Relaxed point defects in CrZnO4 (I-4)

Each is one defect in a periodic cell, named by the atoms that it adds and removes. Nearby atoms may have rearranged, and its site needn't be the most stable one. Unless it was free, the lattice is the bulk crystal's, which may come from another functional.

P in place of one Cr atom (Cr7O32PZn8, charge +1, atomic moments summing to 1.8 μB), loosely relaxed in r2SCAN+rVV10:
48
Lattice="-9.6526 0 0 0 -9.6526 0 -4.8263 -4.8263 8.3189" pbc="T T T"
Cr -9.654 -4.826 0.011
O -8.924 -8.657 0.91
O -4.034 -8.555 0.933
O -5.63 -5.91 0.936
O -4.042 -3.728 0.939
O -5.614 -1.092 0.924
O -0.722 -1.025 0.852
O -0.787 -5.923 0.954
O -8.866 -3.728 0.953
Zn -9.654 -7.307 2.032
Zn -9.642 -2.335 2.027
Zn -4.835 -7.231 2.076
Zn -4.838 -2.413 2.087
O -8.33 -11.295 3.244
O -3.518 -11.249 3.22
O -10.973 -8.015 3.238
O -6.13 -8.042 3.24
O -8.331 -6.495 3.174
O -3.515 -6.437 3.225
O -6.141 -3.219 3.235
O -10.968 -3.143 3.169
Cr -2.409 -12.044 4.136
Cr -7.251 -7.252 4.149
Cr -2.433 -7.23 4.166
Cr -7.229 -2.426 4.179
O -11.278 -10.962 5.092
O -6.433 -10.977 5.106
O -8.042 -8.337 5.095
O -3.222 -8.341 5.088
O -11.331 -6.147 5.144
O -6.469 -6.145 5.084
O -7.992 -3.514 5.146
O -3.181 -3.51 5.067
Zn -7.244 -9.655 6.236
Zn -12.071 -9.649 6.241
Zn -12.118 -4.808 6.282
Zn -7.166 -4.826 6.293
O -10.742 -13.682 7.372
O -5.796 -13.743 7.388
O -13.376 -10.446 7.406
O -8.562 -10.442 7.387
O -10.745 -8.85 7.373
O -5.913 -8.866 7.385
O -13.443 -5.551 7.434
O -8.549 -5.611 7.374
P -14.467 -14.471 8.308
Cr -9.646 -14.472 8.313
Cr -9.66 -9.646 8.316
